Relaxed point defects in La7Te6Ni4Sb3 (P31m)

Each is one defect in a periodic cell, named by the atoms that it adds and removes. Nearby atoms may have rearranged, and its site needn't be the most stable one. Unless it was free, the lattice is the bulk crystal's, which may come from another functional.

La in place of one Sb atom (La22Ni12Sb8Te18, charge -2), loosely relaxed in r2SCAN+rVV10:
60
Lattice="-11.9982 -6.9272 0 0 -13.8543 0 -7.9988 0 11.3928" pbc="T T T"
La -4 -6.925 0.036
La -7.988 -13.872 0.063
Te -1.343 -11.523 1.698
Te -9.305 -6.933 1.684
Te -1.339 -2.336 1.688
Te -9.328 -16.181 1.839
Te -5.319 -13.864 1.838
Te -9.325 -11.553 1.828
Te -5.335 -9.238 1.801
Te -1.33 -6.929 1.8
Te -5.335 -4.615 1.807
La -10.689 -18.518 3.534
La -2.617 -13.855 3.529
La -10.679 -9.209 3.51
La -2.659 -9.249 3.544
La -6.681 -6.929 3.543
La -2.658 -4.606 3.542
La -6.662 -16.166 3.587
La -10.671 -13.865 3.579
La -6.652 -11.545 3.579
Ni -13.384 -13.86 4.82
Ni -5.3 -9.191 4.82
Ni -5.304 -4.662 4.82
Ni -13.351 -18.434 4.919
Ni -9.317 -16.131 4.872
Ni -5.367 -13.85 4.873
Ni -9.314 -11.578 4.856
Ni -13.345 -9.283 4.908
Ni -9.285 -6.939 4.908
Sb -12.011 -16.16 5.477
Sb -11.995 -11.55 5.473
Sb -3.995 -11.532 5.476
Sb -7.995 -9.24 5.47
Sb -7.991 -4.627 5.482
Sb -3.992 -2.32 5.482
Sb -8 -13.85 5.639
Sb -4 -6.923 5.62
La -11.984 -6.954 5.718
La -13.183 -13.852 7.515
La -9.415 -11.396 7.543
La -5.407 -9.365 7.514
La -17.163 -6.918 7.548
La -5.407 -4.484 7.519
La -9.419 -2.448 7.548
La -13.45 -18.274 7.625
La -13.457 -9.45 7.64
La -9.087 -6.926 7.637
Ni -15.995 -13.859 8.257
Ni -8 -13.85 8.253
Ni -11.998 -6.927 8.337
Te -10.464 -13.839 9.334
Te -6.777 -11.711 9.333
Te -6.769 -2.129 9.327
Te -14.788 -15.951 9.391
Te -18.409 -13.847 9.401
Te -14.799 -11.761 9.402
Te -10.765 -9.062 9.381
Te -14.473 -6.933 9.398
Te -10.754 -4.783 9.4
La -8 -13.851 11.374

La in place of one Sb atom (La22Ni12Sb8Te18, charge +3, atomic moments summing to 0.5 μB), loosely relaxed in r2SCAN+rVV10:
60
Lattice="-11.9982 -6.9272 0 0 -13.8543 0 -7.9988 0 11.3928" pbc="T T T"
La -7.884 -14.013 0.046
La -4.004 -6.917 0.039
Te -9.258 -11.663 1.602
Te -1.376 -11.483 1.717
Te -5.345 -4.607 1.749
Te -9.316 -16.163 1.85
Te -5.358 -9.214 1.795
Te -1.342 -6.9 1.798
Te -5.322 -13.86 1.871
Te -9.385 -6.903 1.934
Te -1.348 -2.268 1.91
La -10.536 -9.495 3.234
La -10.722 -18.346 3.453
La -10.648 -13.822 3.537
La -2.723 -13.758 3.48
La -6.701 -11.54 3.547
La -2.682 -9.219 3.53
La -6.64 -6.894 3.545
La -2.712 -4.625 3.546
La -6.65 -16.185 3.588
Ni -9.323 -16.109 4.849
Ni -13.382 -13.829 4.82
Ni -5.38 -13.836 4.849
Ni -13.319 -9.244 4.818
Ni -5.335 -9.181 4.835
Ni -9.33 -6.934 4.806
Ni -13.36 -18.416 4.923
Ni -5.318 -4.648 4.935
Ni -9.321 -11.568 4.967
Sb -11.989 -16.117 5.462
Sb -11.995 -11.474 5.473
Sb -4.044 -11.531 5.468
Sb -8.077 -9.198 5.479
Sb -8.063 -4.62 5.489
Sb -3.974 -2.263 5.49
Sb -7.992 -13.862 5.652
Sb -4.004 -6.923 5.656
La -11.81 -7.195 5.841
La -13.159 -13.846 7.536
La -5.429 -9.381 7.544
La -13.49 -18.193 7.554
La -9.398 -11.436 7.582
La -17.202 -6.913 7.568
La -5.416 -4.473 7.585
La -9.411 -2.412 7.564
La -13.594 -9.615 7.732
La -8.857 -6.887 7.755
Ni -15.982 -13.878 8.249
Ni -7.999 -13.858 8.277
Ni -11.989 -6.925 8.283
Te -10.802 -8.992 9.201
Te -14.395 -6.922 9.243
Te -14.764 -15.99 9.334
Te -10.796 -4.844 9.252
Te -10.475 -13.852 9.391
Te -6.767 -11.712 9.391
Te -6.775 -2.125 9.395
Te -18.33 -13.87 9.483
Te -14.808 -11.831 9.465
La -8.021 -13.831 11.377

La in place of one Sb atom (La22Ni12Sb8Te18, charge +1, atomic moments summing to 0.6 μB), loosely relaxed in r2SCAN+rVV10:
60
Lattice="-11.9982 -6.9272 0 0 -13.8543 0 -7.9988 0 11.3928" pbc="T T T"
La -3.998 -6.93 0.039
La -7.928 -13.949 0.083
Te -9.302 -11.594 1.707
Te -1.365 -11.494 1.691
Te -5.329 -9.225 1.798
Te -9.331 -6.901 1.822
Te -1.347 -6.926 1.8
Te -5.334 -4.624 1.756
Te -1.362 -2.305 1.809
Te -9.335 -16.185 1.853
Te -5.303 -13.857 1.868
La -10.619 -9.337 3.386
La -10.74 -18.449 3.523
La -10.665 -13.844 3.547
La -2.631 -13.788 3.541
La -6.653 -6.909 3.541
La -2.691 -4.618 3.544
La -6.655 -16.181 3.567
La -6.674 -11.539 3.553
La -2.663 -9.247 3.552
Ni -9.318 -16.12 4.834
Ni -13.386 -13.836 4.821
Ni -5.376 -13.845 4.834
Ni -13.312 -9.232 4.842
Ni -5.324 -9.182 4.831
Ni -9.338 -6.939 4.819
Ni -9.317 -11.574 4.908
Ni -5.315 -4.653 4.899
Ni -13.32 -18.485 4.987
Sb -12.002 -16.118 5.469
Sb -12.002 -11.515 5.463
Sb -4.038 -11.521 5.472
Sb -8.032 -9.216 5.465
Sb -8.027 -4.616 5.467
Sb -3.994 -2.289 5.469
Sb -7.992 -13.863 5.626
Sb -4.002 -6.925 5.639
La -11.865 -7.093 5.932
La -13.166 -13.846 7.528
La -9.398 -11.436 7.537
La -5.423 -9.375 7.534
La -17.199 -6.916 7.538
La -9.408 -2.417 7.536
La -13.498 -18.19 7.585
La -5.413 -4.471 7.551
La -13.58 -9.598 7.669
La -8.878 -6.897 7.684
Ni -15.992 -13.862 8.256
Ni -7.997 -13.858 8.253
Ni -12.015 -6.902 8.396
Te -10.799 -9.001 9.196
Te -14.435 -6.942 9.29
Te -10.766 -4.825 9.283
Te -14.786 -15.954 9.37
Te -10.463 -13.849 9.363
Te -14.814 -11.808 9.448
Te -6.775 -11.718 9.366
Te -6.774 -2.125 9.361
Te -18.352 -13.851 9.46
La -8.01 -13.844 11.377

La in place of one Sb atom (La22Ni12Sb8Te18, charge -1, atomic moments summing to 0.6 μB), loosely relaxed in r2SCAN+rVV10:
60
Lattice="-11.9982 -6.9272 0 0 -13.8543 0 -7.9988 0 11.3928" pbc="T T T"
La -4 -6.927 0.038
La -7.993 -13.873 0.092
Te -1.339 -11.526 1.719
Te -9.306 -6.93 1.71
Te -1.34 -2.334 1.715
Te -9.336 -16.196 1.842
Te -5.306 -13.867 1.837
Te -9.336 -11.537 1.825
Te -5.331 -9.233 1.793
Te -1.335 -6.929 1.791
Te -5.329 -4.626 1.801
La -2.616 -13.853 3.542
La -10.679 -9.207 3.53
La -2.658 -9.249 3.543
La -6.682 -6.93 3.543
La -2.655 -4.608 3.543
La -10.691 -18.52 3.552
La -6.66 -16.17 3.57
La -10.673 -13.861 3.56
La -6.655 -11.543 3.56
Ni -13.385 -13.856 4.823
Ni -9.312 -11.581 4.84
Ni -5.304 -9.192 4.821
Ni -5.304 -4.666 4.822
Ni -13.338 -18.459 4.945
Ni -9.315 -16.129 4.851
Ni -5.369 -13.851 4.851
Ni -13.328 -9.253 4.925
Ni -9.321 -6.937 4.929
Sb -12.006 -16.149 5.471
Sb -11.994 -11.558 5.467
Sb -4.005 -11.531 5.47
Sb -7.987 -9.246 5.467
Sb -7.983 -4.615 5.472
Sb -4.005 -2.32 5.47
Sb -7.998 -13.853 5.621
Sb -3.999 -6.926 5.622
La -11.985 -6.957 5.877
La -13.176 -13.85 7.517
La -9.406 -11.414 7.524
La -5.409 -9.37 7.516
La -17.179 -6.921 7.531
La -5.409 -4.48 7.521
La -9.411 -2.435 7.533
La -13.489 -18.194 7.627
La -13.516 -9.54 7.641
La -8.984 -6.917 7.637
Ni -7.999 -13.852 8.239
Ni -15.996 -13.858 8.256
Ni -12.003 -6.911 8.419
Te -10.462 -13.841 9.334
Te -6.777 -11.714 9.333
Te -10.782 -9.033 9.285
Te -14.449 -6.934 9.324
Te -10.766 -4.802 9.333
Te -6.767 -2.129 9.326
Te -14.794 -15.936 9.4
Te -18.39 -13.846 9.412
Te -14.809 -11.781 9.416
La -7.998 -13.854 11.368

La in place of one Te atom (La22Ni12Sb9Te17, charge +1), loosely relaxed in r2SCAN+rVV10:
60
Lattice="-11.9982 -6.9272 0 0 -13.8543 0 -7.9988 0 11.3928" pbc="T T T"
La -0.135 -13.89 0.008
La -8.028 -13.829 0.021
La -3.97 -7.016 0.045
Te -9.333 -16.254 1.724
Te -1.34 -6.953 1.843
Te -5.461 -4.679 1.757
Te -13.3 -18.52 1.89
Te -5.38 -13.921 1.873
Te -9.354 -11.546 1.866
Te -13.309 -9.267 1.884
Te -5.404 -9.23 1.886
La -10.662 -13.926 3.561
La -2.693 -13.891 3.585
La -6.687 -11.586 3.602
La -2.68 -9.271 3.578
La -10.615 -9.208 3.61
La -10.62 -4.731 3.628
La -2.71 -4.661 3.589
La -6.726 -16.202 3.667
La -6.758 -6.97 3.682
Ni -13.378 -13.872 4.829
Ni -13.323 -9.255 4.843
Ni -5.326 -9.23 4.839
Ni -13.325 -18.551 4.857
Ni -5.403 -13.91 4.885
Ni -9.367 -11.624 4.86
Ni -9.391 -6.955 4.897
Ni -9.339 -16.181 4.983
Ni -5.349 -4.667 4.999
Sb -11.994 -16.231 5.469
Sb -12.011 -11.57 5.454
Sb -4.016 -11.58 5.495
Sb -4.01 -2.349 5.495
Sb -8.017 -9.309 5.554
Sb -8.023 -4.648 5.598
Sb -8.034 -13.875 5.696
Sb -12.025 -6.975 5.695
Sb -4.016 -6.954 5.66
La -13.386 -18.383 7.534
La -13.195 -13.896 7.528
La -13.415 -9.431 7.55
La -5.457 -9.37 7.533
La -17.221 -6.982 7.536
La -9.431 -11.444 7.571
La -9.215 -6.977 7.65
La -5.424 -4.502 7.634
La -9.436 -2.487 7.641
Ni -15.984 -13.895 8.298
Ni -8.014 -13.87 8.333
Ni -12.047 -6.981 8.34
Te -14.817 -16.087 9.433
Te -18.465 -13.893 9.397
Te -10.499 -13.872 9.403
Te -14.749 -11.768 9.391
Te -10.821 -9.127 9.412
Te -10.815 -4.849 9.438
Te -6.774 -2.127 9.448
Te -6.725 -11.744 9.45
Te -14.539 -6.939 9.452
La -15.972 -18.44 11.166

La in place of one Te atom (La22Ni12Sb9Te17, charge +3), loosely relaxed in r2SCAN+rVV10:
60
Lattice="-11.9982 -6.9272 0 0 -13.8543 0 -7.9988 0 11.3928" pbc="T T T"
La -8.003 -13.934 0.018
La -3.935 -6.862 0.019
Te -9.323 -11.447 1.706
Te -5.431 -9.211 1.725
Te -9.366 -16.17 1.848
Te -5.366 -13.795 1.847
Te -1.318 -11.498 1.848
Te -13.266 -9.19 1.838
Te -1.318 -6.914 1.837
Te -5.39 -4.648 1.837
La -6.675 -16.151 3.548
La -2.678 -13.826 3.539
La -2.675 -4.581 3.523
La -10.636 -18.513 3.565
La -10.653 -13.811 3.553
La -6.702 -11.534 3.646
La -10.638 -9.151 3.635
La -2.702 -9.203 3.559
La -6.722 -6.916 3.641
Ni -13.314 -18.454 4.84
Ni -9.348 -16.116 4.825
Ni -13.363 -13.841 4.819
Ni -5.388 -13.822 4.845
Ni -13.29 -9.17 4.824
Ni -5.338 -4.653 4.819
Ni -9.371 -6.884 4.921
Ni -9.33 -11.531 4.989
Ni -5.34 -9.192 4.983
Sb -11.99 -16.154 5.448
Sb -12.004 -11.509 5.452
Sb -3.994 -11.522 5.474
Sb -8.02 -4.585 5.498
Sb -4.004 -2.29 5.459
Sb -8.005 -9.214 5.557
Sb -3.998 -6.89 5.645
Sb -8.018 -13.864 5.671
Sb -12.016 -6.88 5.675
La -17.201 -20.731 7.509
La -13.413 -18.296 7.549
La -13.164 -13.822 7.524
La -13.386 -9.342 7.504
La -5.453 -4.481 7.505
La -9.418 -11.383 7.628
La -5.407 -9.341 7.619
La -9.429 -2.442 7.556
La -9.186 -6.902 7.65
Ni -7.993 -13.868 8.3
Ni -15.975 -13.793 8.277
Ni -12.046 -6.901 8.304
Te -14.724 -15.921 9.355
Te -10.469 -13.882 9.381
Te -18.437 -13.807 9.394
Te -6.763 -11.737 9.404
Te -14.808 -11.642 9.423
Te -10.818 -9.032 9.4
Te -14.517 -6.951 9.435
Te -10.806 -4.757 9.386
Te -6.702 -2.102 9.446
La -15.945 -9.273 11.18
La -8.119 -13.766 11.384

La in place of one Te atom (La22Ni12Sb9Te17, charge +5), loosely relaxed in r2SCAN+rVV10:
60
Lattice="-11.9982 -6.9272 0 0 -13.8543 0 -7.9988 0 11.3928" pbc="T T T"
La -3.96 -6.84 0.037
La -8.012 -13.945 0.059
Te -9.34 -11.372 1.724
Te -5.477 -9.194 1.739
Te -13.296 -18.395 1.895
Te -9.385 -16.186 1.874
Te -5.367 -13.771 1.852
Te -13.218 -9.158 1.868
Te -1.339 -6.904 1.852
Te -5.438 -4.648 1.863
La -10.676 -13.798 3.536
La -2.688 -4.548 3.5
La -6.672 -16.127 3.552
La -2.698 -13.808 3.556
La -2.722 -9.193 3.564
La -10.67 -18.446 3.655
La -6.7 -11.528 3.651
La -10.682 -9.167 3.738
La -6.619 -6.899 3.742
Ni -9.37 -16.117 4.835
Ni -13.387 -13.825 4.818
Ni -13.282 -9.158 4.845
Ni -13.311 -18.436 4.868
Ni -5.397 -13.807 4.869
Ni -5.336 -4.632 4.865
Ni -9.359 -11.493 4.97
Ni -5.347 -9.172 5.033
Ni -9.36 -6.886 5.136
Sb -12.02 -16.122 5.473
Sb -12.034 -11.52 5.463
Sb -4.005 -11.508 5.495
Sb -8.004 -4.567 5.509
Sb -4.012 -2.272 5.475
Sb -8.004 -9.201 5.555
Sb -8.035 -13.851 5.668
Sb -15.977 -13.794 5.681
Sb -12.048 -6.86 5.71
La -17.219 -20.725 7.532
La -13.192 -13.826 7.525
La -13.404 -9.342 7.522
La -5.432 -4.447 7.547
La -13.456 -18.279 7.589
La -9.446 -11.361 7.619
La -9.433 -2.433 7.569
La -5.413 -9.343 7.67
La -9.181 -6.884 7.723
Ni -8.023 -13.851 8.293
Ni -15.994 -13.792 8.302
Ni -12.072 -6.89 8.327
Te -10.536 -13.852 9.32
Te -14.742 -15.916 9.392
Te -18.438 -13.783 9.425
Te -14.754 -11.703 9.422
Te -6.805 -11.725 9.437
Te -10.826 -9.021 9.42
Te -14.518 -6.939 9.435
Te -10.828 -4.735 9.393
Te -6.746 -2.058 9.519
La -15.908 -9.35 11.099
La -8.305 -13.727 11.337

La in place of one Te atom (La22Ni12Sb9Te17, charge -1), loosely relaxed in r2SCAN+rVV10:
60
Lattice="-11.9982 -6.9272 0 0 -13.8543 0 -7.9988 0 11.3928" pbc="T T T"
La -7.956 -13.874 0.042
La -0.269 -13.857 0.059
La -8.034 -6.548 0.459
Te -5.749 -9.019 1.615
Te -5.62 -4.765 1.613
Te -9.31 -16.273 1.802
Te -9.334 -11.531 1.808
Te -5.348 -13.858 1.911
Te -1.413 -11.505 1.887
Te -1.41 -6.946 1.85
Te -1.377 -2.352 1.901
La -10.681 -13.878 3.519
La -10.585 -9.139 3.544
La -2.681 -13.866 3.628
La -6.69 -11.482 3.585
La -2.84 -9.207 3.582
La -10.633 -4.738 3.55
La -2.835 -4.662 3.586
La -6.657 -2.389 3.601
La -6.619 -6.911 3.888
Ni -13.346 -18.469 4.808
Ni -9.336 -16.131 4.823
Ni -13.403 -13.875 4.776
Ni -5.392 -13.847 4.83
Ni -9.338 -11.597 4.775
Ni -13.29 -9.232 4.787
Ni -9.368 -6.904 4.789
Ni -5.334 -4.619 5.106
Ni -5.334 -9.228 5.185
Sb -12.014 -16.176 5.409
Sb -12.012 -11.553 5.393
Sb -4.029 -11.556 5.513
Sb -3.989 -2.322 5.533
Sb -8.014 -13.867 5.613
Sb -7.991 -9.267 5.602
Sb -11.992 -6.939 5.648
Sb -8.028 -4.582 5.615
Sb -16.004 -13.848 5.771
La -13.375 -18.303 7.505
La -13.176 -13.839 7.504
La -9.403 -11.457 7.513
La -13.354 -9.433 7.501
La -17.218 -6.949 7.526
La -9.425 -2.399 7.542
La -9.16 -6.935 7.602
La -5.433 -9.403 7.725
La -5.427 -4.458 7.712
Ni -8.016 -13.856 8.298
Ni -11.969 -6.937 8.271
Ni -15.964 -13.853 8.396
Te -14.472 -6.958 9.233
Te -14.685 -15.994 9.41
Te -10.526 -13.841 9.358
Te -14.707 -11.727 9.425
Te -10.744 -9.104 9.357
Te -10.769 -4.774 9.358
Te -18.45 -13.857 9.471
Te -6.729 -2.043 9.54
Te -18.68 -18.773 9.565
La -11.977 -6.935 11.325

La in place of one Te atom (La22Ni12Sb9Te17, charge +2, atomic moments summing to 0.4 μB), relaxed in r2SCAN+rVV10:
60
Lattice="-11.9982 -6.9272 0 0 -13.8543 0 -7.9988 0 11.3928" pbc="T T T"
La -0.125 -13.901 0.009
La -8.009 -13.803 0.034
La -3.973 -7.007 0.043
Te -9.34 -16.26 1.739
Te -5.469 -4.663 1.743
Te -1.339 -6.949 1.84
Te -13.295 -18.528 1.879
Te -5.372 -13.923 1.87
Te -9.365 -11.546 1.877
Te -13.307 -9.276 1.873
Te -5.407 -9.227 1.882
La -10.673 -13.919 3.566
La -2.688 -13.9 3.578
La -6.686 -11.585 3.592
La -2.678 -9.277 3.555
La -10.623 -9.198 3.608
La -10.627 -4.743 3.628
La -2.717 -4.657 3.572
La -6.719 -16.196 3.667
La -6.751 -6.965 3.672
Ni -13.38 -13.878 4.821
Ni -13.316 -9.261 4.85
Ni -5.335 -9.216 4.84
Ni -13.313 -18.55 4.851
Ni -5.4 -13.901 4.878
Ni -9.372 -11.615 4.852
Ni -9.385 -6.959 4.943
Ni -9.343 -16.183 5.005
Ni -5.355 -4.674 5.001
Sb -12 -16.238 5.466
Sb -12.014 -11.564 5.46
Sb -4.01 -11.579 5.485
Sb -8.018 -9.299 5.546
Sb -4.004 -2.356 5.492
Sb -8.023 -4.652 5.593
Sb -8.037 -13.869 5.693
Sb -12.018 -6.978 5.702
Sb -4.015 -6.967 5.661
La -13.389 -18.38 7.536
La -13.185 -13.904 7.523
La -5.446 -9.382 7.525
La -17.21 -6.988 7.531
La -9.456 -11.43 7.571
La -13.419 -9.419 7.561
La -5.421 -4.515 7.634
La -9.429 -2.488 7.642
La -9.207 -6.975 7.679
Ni -15.976 -13.922 8.297
Ni -8.012 -13.864 8.319
Ni -12.056 -6.974 8.343
Te -14.817 -16.072 9.443
Te -18.446 -13.91 9.407
Te -10.491 -13.864 9.4
Te -14.739 -11.786 9.378
Te -6.741 -11.752 9.435
Te -10.825 -9.12 9.422
Te -10.821 -4.839 9.439
Te -6.765 -2.118 9.437
Te -14.547 -6.925 9.462
La -16.017 -18.463 11.196

La in place of one Te atom (La22Ni12Sb9Te17, charge +4, atomic moments summing to 0.3 μB), loosely relaxed in r2SCAN+rVV10:
60
Lattice="-11.9982 -6.9272 0 0 -13.8543 0 -7.9988 0 11.3928" pbc="T T T"
La -3.954 -6.845 0.041
La -8.019 -13.927 0.052
Te -9.347 -11.411 1.722
Te -5.453 -9.19 1.737
Te -13.317 -18.401 1.882
Te -9.381 -16.17 1.871
Te -5.373 -13.775 1.86
Te -13.264 -9.176 1.863
Te -1.333 -6.904 1.85
Te -5.414 -4.644 1.864
La -2.683 -4.565 3.526
La -10.652 -18.487 3.607
La -6.681 -16.133 3.556
La -10.668 -13.796 3.553
La -2.694 -13.813 3.552
La -2.72 -9.191 3.568
La -6.712 -11.517 3.653
La -10.653 -9.134 3.678
La -6.695 -6.907 3.693
Ni -13.311 -18.442 4.85
Ni -9.365 -16.115 4.835
Ni -13.379 -13.827 4.826
Ni -13.285 -9.157 4.834
Ni -5.351 -4.645 4.844
Ni -5.403 -13.804 4.859
Ni -9.349 -11.5 5
Ni -5.355 -9.172 5.02
Ni -9.371 -6.882 5.097
Sb -12.009 -16.137 5.462
Sb -12.018 -11.503 5.465
Sb -4.006 -11.506 5.492
Sb -8.018 -4.565 5.511
Sb -4.015 -2.275 5.475
Sb -8.013 -9.203 5.575
Sb -8.035 -13.85 5.683
Sb -12.046 -6.866 5.706
Sb -3.999 -6.876 5.674
La -17.218 -20.713 7.525
La -13.182 -13.818 7.536
La -13.397 -9.339 7.522
La -5.457 -4.467 7.531
La -13.436 -18.272 7.575
La -9.431 -11.367 7.645
La -9.452 -2.427 7.573
La -5.421 -9.33 7.657
La -9.191 -6.888 7.709
Ni -8.015 -13.86 8.311
Ni -15.989 -13.776 8.301
Ni -12.07 -6.887 8.327
Te -14.741 -15.907 9.385
Te -10.502 -13.863 9.385
Te -18.442 -13.788 9.424
Te -6.786 -11.728 9.431
Te -14.803 -11.643 9.447
Te -10.839 -9.02 9.423
Te -14.525 -6.951 9.445
Te -10.83 -4.738 9.406
Te -6.722 -2.077 9.482
La -15.941 -9.287 11.177
La -8.183 -13.747 11.39

Ni in place of one La atom (La20Ni13Sb9Te18, charge +1, atomic moments summing to 1.9 μB), loosely relaxed in r2SCAN+rVV10:
60
Lattice="-11.9982 -6.9272 0 0 -13.8543 0 -7.9988 0 11.3928" pbc="T T T"
La -11.879 -6.933 0.013
La -4.074 -6.94 0.005
Te -9.328 -16.142 1.783
Te -9.314 -11.554 1.8
Te -1.325 -11.543 1.819
Te -1.339 -6.927 1.777
Te -1.323 -2.316 1.826
Te -5.327 -13.852 1.855
Te -9.169 -6.925 1.95
Te -5.593 -8.85 2.126
Te -5.586 -5.021 2.131
La -10.627 -18.457 3.513
La -6.664 -16.237 3.495
La -10.659 -13.858 3.53
La -2.645 -13.859 3.534
La -6.654 -11.495 3.536
La -10.625 -9.257 3.524
La -2.7 -9.214 3.509
La -2.702 -4.665 3.516
Ni -6.948 -6.938 3.596
Ni -9.203 -6.91 4.739
Ni -13.302 -18.499 4.834
Ni -5.348 -13.88 4.825
Ni -9.278 -11.566 4.843
Ni -13.314 -9.229 4.829
Ni -5.428 -8.911 4.765
Ni -5.445 -4.947 4.777
Ni -9.281 -16.179 4.865
Ni -13.364 -13.872 4.867
Sb -4 -2.324 5.446
Sb -12.001 -16.153 5.453
Sb -12.004 -11.546 5.452
Sb -3.988 -11.523 5.453
Sb -7.966 -9.146 5.468
Sb -7.98 -4.668 5.468
Sb -7.978 -13.854 5.625
Sb -11.969 -6.911 5.632
Sb -15.966 -13.849 5.687
La -13.399 -18.324 7.548
La -9.389 -11.39 7.536
La -17.157 -6.926 7.536
La -13.126 -13.849 7.588
La -13.399 -9.383 7.551
La -5.397 -9.351 7.567
La -9.145 -6.919 7.579
La -5.4 -4.507 7.558
La -9.4 -2.461 7.562
Ni -7.965 -13.849 8.234
Ni -11.987 -6.918 8.223
Ni -15.964 -13.847 8.281
Te -6.743 -11.726 9.344
Te -14.452 -6.926 9.328
Te -6.744 -2.124 9.34
Te -14.743 -15.981 9.367
Te -18.431 -13.852 9.38
Te -10.378 -13.84 9.387
Te -14.745 -11.712 9.372
Te -10.785 -9.038 9.371
Te -10.788 -4.808 9.394
La -15.964 -13.848 11.374

Ni in place of one La atom (La20Ni13Sb9Te18, charge +3), loosely relaxed in r2SCAN+rVV10:
60
Lattice="-11.9982 -6.9272 0 0 -13.8543 0 -7.9988 0 11.3928" pbc="T T T"
La -7.994 -13.849 0.011
La -0.034 -13.846 0.043
Te -5.309 -9.169 1.737
Te -5.303 -4.651 1.686
Te -9.312 -16.146 1.834
Te -9.288 -11.519 1.845
Te -5.391 -13.766 1.947
Te -1.39 -11.525 1.858
Te -1.317 -6.918 1.872
Te -1.392 -2.3 1.866
Te -9.341 -6.906 1.972
La -10.685 -18.384 3.506
La -6.624 -16.225 3.497
La -10.625 -13.837 3.531
La -2.721 -13.845 3.547
La -10.685 -9.303 3.485
La -6.663 -11.426 3.624
La -2.709 -9.231 3.562
La -6.609 -6.911 3.553
La -2.717 -4.623 3.556
Ni -9.443 -6.878 4.804
Ni -13.304 -18.525 4.898
Ni -9.28 -16.141 4.863
Ni -13.356 -13.851 4.867
Ni -5.37 -13.834 4.904
Ni -9.303 -11.568 4.907
Ni -13.32 -9.202 4.863
Ni -5.267 -9.179 5.025
Ni -5.311 -4.667 5.013
Sb -12.008 -16.116 5.485
Sb -12.02 -11.544 5.475
Sb -8.047 -4.612 5.474
Sb -4.046 -2.292 5.536
Sb -4.011 -11.518 5.576
Sb -8.175 -9.071 5.602
Sb -12.058 -6.916 5.573
Sb -16.013 -13.825 5.74
Sb -7.98 -13.835 5.676
Ni -9.842 -7.463 7.069
La -13.332 -18.269 7.604
La -13.15 -13.851 7.615
La -9.405 -11.451 7.596
La -13.43 -9.509 7.593
La -17.157 -6.928 7.644
La -9.372 -2.466 7.571
La -5.506 -9.33 7.72
La -5.532 -4.533 7.696
Ni -12.049 -7.019 8.127
Ni -16.001 -13.86 8.311
Ni -7.996 -13.865 8.281
Te -10.277 -5.389 8.712
Te -10.553 -8.894 9.12
Te -14.323 -6.938 9.316
Te -14.747 -15.987 9.387
Te -10.452 -13.89 9.409
Te -6.793 -11.751 9.445
Te -14.783 -11.727 9.398
Te -18.467 -13.859 9.46
Te -6.78 -2.105 9.456
La -11.835 -6.915 11.342

Ni in place of one La atom (La20Ni13Sb9Te18, charge -1), loosely relaxed in r2SCAN+rVV10:
60
Lattice="-11.9982 -6.9272 0 0 -13.8543 0 -7.9988 0 11.3928" pbc="T T T"
La -11.94 -6.923 0.03
La -4.057 -6.923 0.007
Te -1.311 -6.931 1.738
Te -9.349 -16.157 1.789
Te -9.346 -11.55 1.798
Te -1.38 -11.54 1.827
Te -1.374 -2.312 1.822
Te -5.381 -13.853 1.851
Te -9.326 -6.934 1.872
Te -5.555 -8.865 2.085
Te -5.545 -4.977 2.088
La -10.653 -18.497 3.532
La -10.654 -9.215 3.537
La -2.719 -9.172 3.504
La -2.705 -4.685 3.497
La -6.716 -16.217 3.554
La -10.68 -13.859 3.55
La -2.695 -13.857 3.556
La -6.71 -11.496 3.568
Ni -5.348 -6.924 3.689
Ni -13.352 -18.493 4.825
Ni -5.388 -13.856 4.819
Ni -13.359 -9.222 4.827
Ni -5.332 -9.15 4.844
Ni -9.396 -6.924 4.804
Ni -5.301 -4.715 4.847
Ni -9.316 -16.144 4.859
Ni -13.369 -13.857 4.942
Ni -9.326 -11.573 4.852
Sb -4.022 -11.498 5.449
Sb -7.989 -9.159 5.44
Sb -7.989 -4.697 5.432
Sb -4.026 -2.355 5.45
Sb -12.016 -16.168 5.454
Sb -12.015 -11.543 5.456
Sb -8.006 -13.857 5.622
Sb -12.013 -6.926 5.621
Sb -15.915 -13.846 5.713
La -13.428 -18.34 7.528
La -9.4 -11.384 7.522
La -13.427 -9.369 7.531
La -5.461 -9.367 7.543
La -17.187 -6.921 7.52
La -9.196 -6.927 7.513
La -5.457 -4.492 7.543
La -9.399 -2.471 7.526
La -13.132 -13.854 7.604
Ni -7.979 -13.858 8.228
Ni -12.027 -6.926 8.234
Ni -16.002 -13.854 8.279
Te -6.775 -11.731 9.349
Te -14.477 -6.926 9.342
Te -6.769 -2.122 9.349
Te -14.786 -15.983 9.353
Te -18.475 -13.853 9.355
Te -10.412 -13.851 9.353
Te -14.788 -11.722 9.36
Te -10.814 -9.05 9.362
Te -10.811 -4.8 9.36
La -16.022 -13.853 11.382
